Relaxed structures from a DFT study of these cases:
- tricarbonyl(trimethylenemethane)ruthenium adsorbed on a full inhibitor layer of aniline (bound by aniline + OH* → C6H6N* + H2O; 4.2 per nm²) on Cu2O(100) with 5.6 bridging OH per nm² (a model of copper's native oxide)
- the reaction O-H* + Ru(tmm)(CO)3 → O-Ru(CO)3(tmm·H)* (Ru(tmm)(CO)3 = tricarbonyl(trimethylenemethane)ruthenium) at a full inhibitor layer of aniline (bound by aniline + OH* → C6H6N* + H2O; 4.2 per nm²) on Cu2O(100) with 5.6 bridging OH per nm² (a model of copper's native oxide)
- the reaction Ru(tmm)(CO)3 → Ru(tmm)(CO)2* + CO (Ru(tmm)(CO)3 = tricarbonyl(trimethylenemethane)ruthenium) at a full inhibitor layer of aniline (bound by aniline + OH* → C6H6N* + H2O; 4.2 per nm²) on Cu2O(100) with 5.6 bridging OH per nm² (a model of copper's native oxide)
- tricarbonyl(trimethylenemethane)ruthenium adsorbed on a full inhibitor layer of aniline (bound by aniline + OH* → C6H6N* + H2O; 4.2 per nm²), less one molecule per cell, on Cu2O(100) with 5.6 bridging OH per nm² (a model of copper's native oxide)
- the reaction Ru(tmm)(CO)3 → Ru(tmm)(CO)2* + CO (Ru(tmm)(CO)3 = tricarbonyl(trimethylenemethane)ruthenium) at a full inhibitor layer of aniline (bound by aniline + OH* → C6H6N* + H2O; 4.2 per nm²), less one molecule per cell, on Cu2O(100) with 5.6 bridging OH per nm² (a model of copper's native oxide)
- the reaction O-H* + Ru(tmm)(CO)3 → O-Ru(CO)3(tmm·H)* (Ru(tmm)(CO)3 = tricarbonyl(trimethylenemethane)ruthenium) at a full inhibitor layer of aniline (bound by aniline + OH* → C6H6N* + H2O; 4.2 per nm²), less one molecule per cell, on Cu2O(100) with 5.6 bridging OH per nm² (a model of copper's native oxide)

They can include metastable forms and reference structures, such as a clean host or a free molecule. Learned potentials proposed many of the starting structures, and made any amorphous part.

A slab (C37Cu64H47N5O38Ru), relaxed in r2SCAN+rVV10 with the first 56 atoms held:
192
Lattice="11.9648 0 0 0 11.9648 0 0 0 30" pbc="T T F"
H 2.984 0.804 6.008
H 8.967 0.816 6.012
H 5.975 3.802 6.002
H 11.955 3.81 6.005
H 2.991 6.791 6.003
H 8.97 6.787 6
H 5.982 9.79 6.003
H 11.963 9.783 6.015
O 5.976 2.989 6.521
O 11.957 2.994 6.521
O 2.989 5.976 6.522
O 8.971 5.975 6.521
O 5.98 8.975 6.521
O 11.962 8.967 6.53
O 2.984 11.954 6.526
O 8.966 11.963 6.525
Cu 1.565 0.014 7.71
Cu 4.402 0.014 7.711
Cu 7.549 0.019 7.712
Cu 10.384 0.017 7.71
Cu 1.411 3.013 7.706
Cu 4.558 3.011 7.706
Cu 7.394 3.013 7.707
Cu 10.54 3.014 7.707
Cu 1.57 6.001 7.707
Cu 4.406 5.999 7.709
Cu 7.552 5.999 7.706
Cu 10.388 6.001 7.708
Cu 1.416 8.988 7.714
Cu 4.563 8.997 7.707
Cu 7.397 8.995 7.708
Cu 10.542 8.988 7.713
O 5.975 0.001 8.656
O 2.984 2.989 8.651
O 8.967 2.991 8.653
O 5.98 5.982 8.652
O 11.962 5.983 8.652
O 2.992 8.972 8.655
O 8.968 8.971 8.656
O 11.957 11.963 8.655
Cu 2.983 1.487 9.713
Cu 5.978 1.505 9.71
Cu 8.969 1.488 9.714
Cu 11.959 1.503 9.708
Cu 2.985 4.491 9.708
Cu 5.98 4.481 9.716
Cu 8.97 4.493 9.71
Cu 11.96 4.482 9.714
Cu 2.989 7.469 9.715
Cu 5.978 7.486 9.708
Cu 8.969 7.469 9.718
Cu 11.961 7.485 9.71
Cu 2.986 10.476 9.71
Cu 5.977 10.463 9.717
Cu 8.969 10.476 9.71
Cu 11.958 10.46 9.715
O 0.021 2.995 10.791
O 5.987 2.991 10.787
O 2.972 5.977 10.799
O 9.008 5.976 10.8
O 6.032 8.971 10.792
O 11.945 8.971 10.784
O 3.006 11.962 10.783
O 8.918 11.956 10.786
Cu 1.5 0.1 11.836
Cu 10.422 0.08 11.835
Cu 1.535 3.028 11.842
Cu 7.498 2.965 11.83
Cu 4.498 5.981 11.839
Cu 4.53 8.943 11.849
Cu 1.514 8.955 11.797
Cu 4.517 3.021 11.884
Cu 10.487 2.971 11.855
Cu 10.505 5.941 11.878
Cu 1.502 5.972 11.922
Cu 7.515 5.973 11.88
Cu 7.522 8.92 11.874
Cu 10.483 8.934 11.899
Cu 7.443 11.928 11.886
Cu 4.494 11.958 11.864
O 11.936 0.229 12.853
O 8.983 2.893 12.905
O 3.017 3.045 12.934
O 5.995 5.998 12.921
O 3.004 8.932 12.869
O 0.001 5.964 13.004
O 8.997 8.839 12.975
O 5.959 11.932 12.974
Cu 0.14 10.524 13.626
Cu 3.085 10.58 13.712
Cu 8.901 1.275 13.803
Cu 3.108 1.421 13.808
Cu 6.18 4.397 13.824
Cu 3.176 7.366 13.845
Cu 6.131 1.556 13.89
Cu 0.309 1.71 13.909
Cu 9.066 4.479 13.854
Cu 3.11 4.648 13.863
Cu 9.132 7.249 13.921
Cu 0.126 7.615 13.852
Cu 6.139 7.582 13.886
Cu 6.148 10.352 13.912
Cu 9.054 10.439 13.877
Cu 0.255 4.407 13.984
N 0.467 9.145 14.879
O 6.296 3.001 15.045
H 1.478 9.213 15.016
O 3.102 11.944 14.972
O 8.926 11.856 15.043
N 9.505 5.82 15.092
H 10.528 5.771 15.111
N 3.536 6.013 15.093
N 6.451 8.958 15.136
N 0.59 3.031 15.227
H 4.552 5.917 15.151
H 7.454 8.942 15.327
H 10.025 2.3 15.446
H 7.188 3.011 15.421
H 1.577 3.114 15.455
H 3.817 9.237 15.538
H 3.901 11.9 15.513
H 9.687 11.907 15.64
H 6.966 5.944 16.023
H 1.12 6.855 15.965
C 11.795 9.58 16.084
H 10.469 7.908 16.203
H 1.046 11.351 16.248
O 3.481 2.737 16.303
C 10.498 2.462 16.414
C 11.828 2.884 16.436
C 9.069 5.766 16.44
C 3.045 6.016 16.422
C 5.772 8.978 16.381
C 4.387 9.138 16.46
C 10.768 8.841 16.665
C 0.237 10.775 16.693
H 6.271 0.871 16.777
C 7.722 5.845 16.8
C 1.777 6.495 16.754
H 4.85 5.159 17.189
H 11.073 5.565 17.177
C 3.793 2.309 17.322
H 8.774 1.873 17.53
C 3.882 5.575 17.45
C 10.028 5.661 17.451
H 7.567 8.732 17.515
C 9.795 2.232 17.584
C 6.493 8.852 17.568
C 0.46 3.125 17.68
H 1.469 3.518 17.729
C 3.743 9.169 17.687
H 2.667 9.292 17.722
C 6.068 0.437 17.753
C 10.168 9.275 17.842
C 11.575 11.22 17.847
H 5.97 11.325 17.794
H 6.651 3.044 17.872
C 7.362 5.846 18.143
C 1.382 6.573 18.085
H 11.887 0.19 18.294
H 0.411 6.994 18.322
H 9.42 8.65 18.315
H 6.32 5.949 18.411
C 10.552 10.474 18.428
C 10.402 2.438 18.818
C 6.455 2.565 18.824
C 3.483 5.653 18.774
C 9.663 5.667 18.786
C 5.847 8.873 18.797
C 6.518 1.139 18.914
Ru 4.476 1.528 18.909
C 11.716 2.895 18.854
C 4.469 9.032 18.867
C 8.323 5.766 19.143
C 2.229 6.157 19.105
C 3.144 0.174 19.172
H 10.072 10.822 19.335
O 2.335 11.378 19.442
H 10.433 5.586 19.545
H 4.163 5.328 19.554
H 9.854 2.258 19.735
H 6.684 3.159 19.701
H 6.434 8.756 19.703
H 0.237 3.087 19.805
H 3.96 9.044 19.822
H 1.923 6.231 20.141
C 6.085 0.593 20.164
C 3.672 2.638 20.238
H 8.028 5.778 20.186
H 5.981 11.483 20.251
H 6.307 1.136 21.075
O 3.209 3.283 21.064

A slab (C37Cu64H47N5O38Ru), relaxed in r2SCAN+rVV10 with the first 56 atoms held:
192
Lattice="11.9648 0 0 0 11.9648 0 0 0 30" pbc="T T F"
H 2.984 0.804 6.008
H 8.967 0.816 6.012
H 5.975 3.802 6.002
H 11.955 3.81 6.005
H 2.991 6.791 6.003
H 8.97 6.787 6
H 5.982 9.79 6.003
H 11.963 9.783 6.015
O 5.976 2.989 6.521
O 11.957 2.994 6.521
O 2.989 5.976 6.522
O 8.971 5.975 6.521
O 5.98 8.975 6.521
O 11.962 8.967 6.53
O 2.984 11.954 6.526
O 8.966 11.963 6.525
Cu 1.565 0.014 7.71
Cu 4.402 0.014 7.711
Cu 7.549 0.019 7.712
Cu 10.384 0.017 7.71
Cu 1.411 3.013 7.706
Cu 4.558 3.011 7.706
Cu 7.394 3.013 7.707
Cu 10.54 3.014 7.707
Cu 1.57 6.001 7.707
Cu 4.406 5.999 7.709
Cu 7.552 5.999 7.706
Cu 10.388 6.001 7.708
Cu 1.416 8.988 7.714
Cu 4.563 8.997 7.707
Cu 7.397 8.995 7.708
Cu 10.542 8.988 7.713
O 5.975 0.001 8.656
O 2.984 2.989 8.651
O 8.967 2.991 8.653
O 5.98 5.982 8.652
O 11.962 5.983 8.652
O 2.992 8.972 8.655
O 8.968 8.971 8.656
O 11.957 11.963 8.655
Cu 2.983 1.487 9.713
Cu 5.978 1.505 9.71
Cu 8.969 1.488 9.714
Cu 11.959 1.503 9.708
Cu 2.985 4.491 9.708
Cu 5.98 4.481 9.716
Cu 8.97 4.493 9.71
Cu 11.96 4.482 9.714
Cu 2.989 7.469 9.715
Cu 5.978 7.486 9.708
Cu 8.969 7.469 9.718
Cu 11.961 7.485 9.71
Cu 2.986 10.476 9.71
Cu 5.977 10.463 9.717
Cu 8.969 10.476 9.71
Cu 11.958 10.46 9.715
O 6.005 2.995 10.783
O 11.95 2.994 10.792
O 2.972 5.976 10.803
O 9.005 5.975 10.801
O 0.009 8.971 10.791
O 6.003 8.972 10.792
O 2.959 11.959 10.782
O 8.966 11.958 10.777
Cu 4.467 0.009 11.826
Cu 7.472 0.014 11.835
Cu 1.511 2.992 11.821
Cu 4.51 3.006 11.842
Cu 4.501 6.008 11.843
Cu 1.469 0.046 11.851
Cu 10.441 0.052 11.86
Cu 7.497 2.993 11.851
Cu 10.466 2.989 11.878
Cu 10.493 5.939 11.894
Cu 1.496 5.966 11.924
Cu 7.516 6.011 11.888
Cu 7.513 8.927 11.855
Cu 10.5 8.918 11.893
Cu 1.516 8.95 11.852
Cu 4.52 8.956 11.889
O 5.967 0.061 12.875
O 11.934 0.141 12.907
O 8.971 2.944 12.943
O 3.009 2.969 12.888
O 5.997 6.098 12.929
O 8.998 8.82 12.947
O 3.003 8.898 12.936
O 11.959 5.963 13.011
Cu 6.135 10.392 13.723
Cu 0.127 10.454 13.715
Cu 8.882 1.325 13.824
Cu 3.138 1.389 13.838
Cu 6.11 4.478 13.81
Cu 3.104 4.567 13.817
Cu 9.045 10.448 13.818
Cu 3.149 10.5 13.839
Cu 6.02 1.614 13.855
Cu 0.341 1.657 13.885
Cu 8.939 4.519 13.918
Cu 9.107 7.221 13.896
Cu 3.174 7.308 13.874
Cu 0.07 7.61 13.878
Cu 6.077 7.681 13.909
Cu 0.282 4.397 13.966
O 5.978 3.064 14.994
N 0.396 9.087 14.991
O 3.145 11.928 15.011
O 8.907 11.863 15.004
N 3.493 5.901 15.088
N 6.39 9.103 15.092
N 0.678 2.998 15.163
H 4.503 5.779 15.188
N 9.377 5.847 15.176
H 1.397 9.15 15.19
H 1.679 3.066 15.347
H 10.386 5.714 15.276
H 7.382 9.187 15.323
H 10.069 2.426 15.497
H 3.916 11.906 15.596
H 9.67 11.9 15.6
H 6.684 3.06 15.651
H 6.886 6.585 15.857
H 1.066 6.761 15.851
H 9.998 8.186 15.854
H 4.126 8.069 16.054
C 11.647 9.519 16.146
C 5.617 9.598 16.179
C 10.621 2.48 16.435
C 0.014 2.811 16.399
C 2.93 5.842 16.388
C 8.826 5.911 16.482
C 10.401 8.982 16.472
C 4.427 8.977 16.563
H 6.947 11.246 16.563
C 7.517 6.343 16.709
C 1.661 6.355 16.664
H 1.178 10.966 16.702
C 6.024 10.755 16.863
C 0.22 10.524 16.963
H 4.666 4.902 17.235
H 10.632 5.226 17.429
C 3.687 5.323 17.444
H 8.944 1.922 17.631
C 9.989 2.207 17.637
C 0.713 2.913 17.604
H 1.761 3.195 17.594
C 9.625 5.6 17.588
C 9.698 9.438 17.582
C 3.646 9.503 17.586
H 8.738 8.992 17.822
O 6.768 3.268 17.896
H 2.73 8.994 17.867
C 5.235 11.279 17.879
C 1.185 6.404 17.968
C 7.042 6.523 18.002
H 6.034 6.895 18.149
C 11.484 10.969 18.073
H 0.213 6.846 18.159
C 4.038 10.663 18.244
H 5.556 0.218 18.386
C 10.235 10.435 18.388
C 3.202 5.369 18.744
H 11.91 11.755 18.685
C 10.695 2.291 18.833
C 0.07 2.66 18.808
C 9.143 5.769 18.878
C 6.481 3.122 18.994
C 1.956 5.921 19.02
H 3.419 11.084 19.026
C 7.856 6.248 19.097
H 9.692 10.788 19.257
H 3.813 4.978 19.548
H 0.632 2.736 19.732
H 9.79 5.53 19.715
H 10.216 2.05 19.773
H 1.59 5.973 20.038
H 7.888 0.68 20.068
O 3.201 1.662 20.094
H 7.49 6.406 20.105
C 4.248 2.057 20.338
C 7.096 0.734 20.806
Ru 5.996 2.687 20.794
H 6.455 11.828 20.877
H 8.826 2.775 21.031
C 5.497 4.426 21.412
C 8.017 2.761 21.748
O 5.257 5.464 21.831
C 7.286 1.552 21.964
H 8.088 3.477 22.558
C 6.131 1.692 22.797
H 5.463 0.846 22.908
H 6.169 2.382 23.631

A slab (C37Cu64H47N5O38Ru), relaxed in r2SCAN+rVV10 with the first 56 atoms held:
192
Lattice="11.9648 0 0 0 11.9648 0 0 0 30" pbc="T T F"
H 2.984 0.804 6.008
H 8.967 0.816 6.012
H 5.975 3.802 6.002
H 11.955 3.81 6.005
H 2.991 6.791 6.003
H 8.97 6.787 6
H 5.982 9.79 6.003
H 11.963 9.783 6.015
O 5.976 2.989 6.521
O 11.957 2.994 6.521
O 2.989 5.976 6.522
O 8.971 5.975 6.521
O 5.98 8.975 6.521
O 11.962 8.967 6.53
O 2.984 11.954 6.526
O 8.966 11.963 6.525
Cu 1.565 0.014 7.71
Cu 4.402 0.014 7.711
Cu 7.549 0.019 7.712
Cu 10.384 0.017 7.71
Cu 1.411 3.013 7.706
Cu 4.558 3.011 7.706
Cu 7.394 3.013 7.707
Cu 10.54 3.014 7.707
Cu 1.57 6.001 7.707
Cu 4.406 5.999 7.709
Cu 7.552 5.999 7.706
Cu 10.388 6.001 7.708
Cu 1.416 8.988 7.714
Cu 4.563 8.997 7.707
Cu 7.397 8.995 7.708
Cu 10.542 8.988 7.713
O 5.975 0.001 8.656
O 2.984 2.989 8.651
O 8.967 2.991 8.653
O 5.98 5.982 8.652
O 11.962 5.983 8.652
O 2.992 8.972 8.655
O 8.968 8.971 8.656
O 11.957 11.963 8.655
Cu 2.983 1.487 9.713
Cu 5.978 1.505 9.71
Cu 8.969 1.488 9.714
Cu 11.959 1.503 9.708
Cu 2.985 4.491 9.708
Cu 5.98 4.481 9.716
Cu 8.97 4.493 9.71
Cu 11.96 4.482 9.714
Cu 2.989 7.469 9.715
Cu 5.978 7.486 9.708
Cu 8.969 7.469 9.718
Cu 11.961 7.485 9.71
Cu 2.986 10.476 9.71
Cu 5.977 10.463 9.717
Cu 8.969 10.476 9.71
Cu 11.958 10.46 9.715
O 6.001 2.991 10.781
O 11.95 2.993 10.791
O 2.947 5.977 10.799
O 9.046 5.975 10.796
O 6.029 8.972 10.798
O 11.931 8.969 10.789
O 3.045 11.963 10.784
O 8.906 11.959 10.781
Cu 10.422 0.042 11.804
Cu 1.523 0.054 11.813
Cu 1.512 3.007 11.818
Cu 4.503 3.017 11.833
Cu 7.491 2.963 11.85
Cu 4.49 6.035 11.812
Cu 7.541 6.022 11.85
Cu 1.501 8.966 11.803
Cu 4.518 8.958 11.848
Cu 10.463 2.968 11.873
Cu 10.52 5.94 11.906
Cu 1.485 5.97 11.937
Cu 7.52 8.939 11.887
Cu 10.474 8.933 11.917
Cu 4.533 11.915 11.871
Cu 7.464 11.905 11.91
O 11.943 0.132 12.807
O 8.964 2.912 12.938
O 3.009 3.023 12.887
O 6.009 6.114 12.861
O 2.993 8.965 12.876
O 0.002 5.949 13.049
O 8.988 8.858 13.002
O 5.992 11.86 12.999
Cu 6.091 4.49 13.726
Cu 0.132 10.464 13.656
Cu 3.064 10.619 13.72
Cu 3.156 1.427 13.802
Cu 6.01 1.523 13.845
Cu 3.129 4.622 13.818
Cu 3.115 7.382 13.836
Cu 9.069 1.347 13.896
Cu 0.255 1.616 13.863
Cu 9.083 4.48 13.898
Cu 9.127 7.263 13.943
Cu 0.135 7.599 13.898
Cu 6.173 7.629 13.92
Cu 9.144 10.453 13.909
Cu 0.277 4.366 13.984
Cu 6.192 10.33 14.003
O 5.969 3.053 14.869
N 0.474 9.119 14.94
O 3.12 0.014 14.99
N 3.506 6.003 15.043
N 0.708 2.929 15.125
N 9.509 5.836 15.12
H 4.527 5.954 15.09
H 1.485 9.198 15.067
O 9.177 11.89 15.063
H 1.729 2.948 15.167
H 10.532 5.805 15.151
N 6.441 8.945 15.245
H 7.429 8.916 15.499
H 3.793 9.255 15.465
H 3.93 11.927 15.517
H 6.651 3.036 15.554
H 9.98 11.902 15.604
H 10.131 2.575 15.933
H 6.955 5.888 16
H 1.122 6.821 16.041
C 11.811 9.56 16.145
H 10.361 7.987 16.195
C 3.034 5.9 16.377
C 5.671 8.912 16.436
C 4.286 9.088 16.42
H 1.172 11.245 16.368
C 0.242 2.79 16.457
C 9.051 5.754 16.46
C 10.853 2.6 16.748
C 10.725 8.88 16.69
C 7.695 5.786 16.792
C 1.785 6.373 16.778
C 0.329 10.706 16.795
H 4.843 4.966 17.019
H 11.043 5.583 17.235
H 2.207 3.015 17.296
C 3.882 5.352 17.343
C 6.229 1 17.526
C 1.157 2.839 17.513
C 9.991 5.651 17.49
H 5.528 3.048 17.635
C 3.549 9.06 17.596
H 2.476 9.204 17.559
H 4.066 1.101 17.704
H 7.355 2.868 17.687
H 7.367 8.555 17.694
C 6.295 8.709 17.669
H 8.343 0.563 17.765
C 6.381 2.401 17.793
H 4.781 11.368 17.826
C 7.338 0.184 17.899
C 4.939 0.475 17.853
C 10.141 9.324 17.873
H 7.226 11.073 17.853
C 11.7 11.147 17.968
C 10.436 2.48 18.065
C 7.305 5.725 18.125
C 1.424 6.344 18.121
H 9.381 2.368 18.283
H 9.333 8.75 18.312
H 6.253 5.783 18.373
H 0.472 6.768 18.42
H 0.119 0.072 18.453
C 10.617 10.461 18.514
C 3.516 5.318 18.679
C 0.73 2.715 18.827
C 9.595 5.597 18.816
C 5.557 8.674 18.844
C 4.179 8.852 18.818
C 11.346 2.536 19.114
C 8.245 5.634 19.145
C 2.282 5.822 19.079
H 4.198 4.905 19.413
H 10.158 10.807 19.432
Ru 6.197 1.123 19.606
H 1.459 2.772 19.628
H 10.348 5.507 19.591
H 3.602 8.824 19.734
H 6.067 8.502 19.784
H 11.005 2.45 20.138
H 1.998 5.809 20.124
H 7.927 5.591 20.18
C 4.828 2.121 20.485
C 7.673 1.866 20.561
C 6.02 11.541 20.722
O 3.982 2.712 20.983
O 8.558 2.334 21.117
O 5.918 10.633 21.409

A slab (C30Cu64H41N5O35), relaxed in r2SCAN+rVV10 with the first 56 atoms held:
175
Lattice="11.9648 0 0 0 11.9648 0 0 0 27.5" pbc="T T F"
H 2.984 0.804 6.008
H 8.967 0.816 6.012
H 5.975 3.802 6.002
H 11.955 3.81 6.005
H 2.991 6.791 6.003
H 8.97 6.787 6
H 5.982 9.79 6.003
H 11.963 9.783 6.015
O 5.976 2.989 6.521
O 11.957 2.994 6.521
O 2.989 5.976 6.522
O 8.971 5.975 6.521
O 5.98 8.975 6.521
O 11.962 8.967 6.53
O 2.984 11.954 6.526
O 8.966 11.963 6.525
Cu 1.565 0.014 7.71
Cu 4.402 0.014 7.711
Cu 7.549 0.019 7.711
Cu 10.384 0.017 7.71
Cu 1.411 3.013 7.706
Cu 4.558 3.011 7.706
Cu 7.394 3.013 7.707
Cu 10.54 3.014 7.707
Cu 1.57 6.001 7.706
Cu 4.406 5.999 7.708
Cu 7.552 5.999 7.706
Cu 10.388 6.001 7.708
Cu 1.416 8.988 7.714
Cu 4.563 8.997 7.706
Cu 7.397 8.995 7.708
Cu 10.542 8.988 7.713
O 5.975 0.001 8.656
O 2.984 2.989 8.651
O 8.967 2.991 8.653
O 5.98 5.982 8.652
O 11.962 5.983 8.652
O 2.992 8.972 8.655
O 8.968 8.971 8.656
O 11.957 11.963 8.655
Cu 2.983 1.487 9.713
Cu 5.978 1.505 9.71
Cu 8.969 1.488 9.714
Cu 11.959 1.503 9.708
Cu 2.985 4.491 9.708
Cu 5.98 4.481 9.716
Cu 8.97 4.493 9.71
Cu 11.96 4.482 9.714
Cu 2.989 7.469 9.715
Cu 5.978 7.486 9.708
Cu 8.969 7.469 9.718
Cu 11.961 7.485 9.71
Cu 2.986 10.476 9.71
Cu 5.977 10.463 9.717
Cu 8.969 10.476 9.71
Cu 11.958 10.46 9.715
O 5.988 2.994 10.784
O 11.947 2.993 10.791
O 2.99 5.976 10.803
O 9.004 5.976 10.802
O 0.022 8.971 10.788
O 5.993 8.971 10.79
O 2.949 11.96 10.78
O 8.98 11.959 10.777
Cu 4.458 0.004 11.818
Cu 7.474 0.011 11.82
Cu 1.493 2.997 11.838
Cu 7.487 3.005 11.841
Cu 7.507 8.932 11.845
Cu 1.465 0.061 11.856
Cu 10.451 0.058 11.871
Cu 4.497 3.007 11.852
Cu 10.457 2.999 11.869
Cu 1.512 5.973 11.915
Cu 4.512 6.004 11.854
Cu 7.516 6.01 11.897
Cu 10.506 5.955 11.883
Cu 1.527 8.94 11.851
Cu 4.516 8.943 11.892
Cu 10.512 8.933 11.886
O 5.963 0.051 12.853
O 11.942 0.145 12.924
O 2.992 2.987 12.9
O 8.96 2.977 12.928
O 6 6.078 12.95
O 3.005 8.881 12.946
O 9 8.851 12.923
O 0.013 5.976 12.999
Cu 0.172 10.429 13.682
Cu 6.116 10.387 13.715
Cu 8.875 1.348 13.792
Cu 6.059 1.602 13.832
Cu 6.134 4.448 13.816
Cu 3.137 10.508 13.814
Cu 9.025 10.464 13.813
Cu 3.125 1.417 13.852
Cu 0.266 1.662 13.931
Cu 3.118 4.559 13.861
Cu 8.973 4.556 13.898
Cu 3.155 7.29 13.885
Cu 9.147 7.263 13.871
Cu 0.129 7.603 13.903
Cu 6.055 7.68 13.908
Cu 0.241 4.407 13.964
O 6.222 3.023 15.004
N 0.438 9.091 15.004
O 3.127 11.937 14.994
O 8.861 11.889 14.973
N 3.524 5.901 15.114
N 9.424 5.888 15.143
N 6.347 9.105 15.094
N 0.545 3.019 15.205
H 4.542 5.821 15.173
H 10.433 5.761 15.247
H 1.43 9.182 15.234
H 7.336 9.181 15.338
H 9.89 2.587 15.423
H 1.536 3.064 15.443
H 5.467 3.043 15.605
H 3.889 11.89 15.59
H 9.587 11.929 15.612
H 6.884 6.462 15.777
H 10.082 8.155 15.917
H 1.15 6.794 16
H 4.017 8.154 15.998
C 11.628 9.621 16.078
C 5.568 9.62 16.167
C 10.39 2.685 16.386
C 11.765 2.934 16.41
C 3.018 5.828 16.438
C 8.872 6.005 16.442
C 10.405 9.052 16.432
C 4.345 9.046 16.52
H 1.046 11.225 16.482
C 7.531 6.342 16.643
H 6.952 11.214 16.592
C 1.771 6.357 16.779
C 0.1 10.767 16.762
C 6.007 10.754 16.87
H 4.788 4.871 17.201
H 10.727 5.544 17.421
C 9.618 9.617 17.43
H 8.595 2.381 17.499
C 3.811 5.278 17.451
C 3.565 9.596 17.532
C 9.662 2.568 17.558
C 0.428 3.084 17.65
C 9.695 5.85 17.561
H 1.49 3.306 17.69
H 8.678 9.143 17.697
H 2.622 9.125 17.79
C 11.273 11.331 17.752
C 7.044 6.579 17.922
C 5.224 11.296 17.881
H 6.01 6.881 18.049
C 1.355 6.385 18.104
C 10.042 10.766 18.087
C 3.994 10.728 18.214
H 11.607 0.269 18.25
H 0.399 6.837 18.347
H 5.576 0.212 18.409
C 10.293 2.707 18.791
C 11.658 2.972 18.825
C 3.389 5.305 18.774
C 9.2 6.068 18.838
H 9.426 11.22 18.855
C 7.877 6.449 19.03
H 3.383 11.16 18.998
C 2.162 5.866 19.112
H 4.035 4.897 19.544
H 9.725 2.63 19.71
H 9.862 5.941 19.689
H 0.199 3.098 19.776
H 7.497 6.643 20.026
H 1.841 5.903 20.145
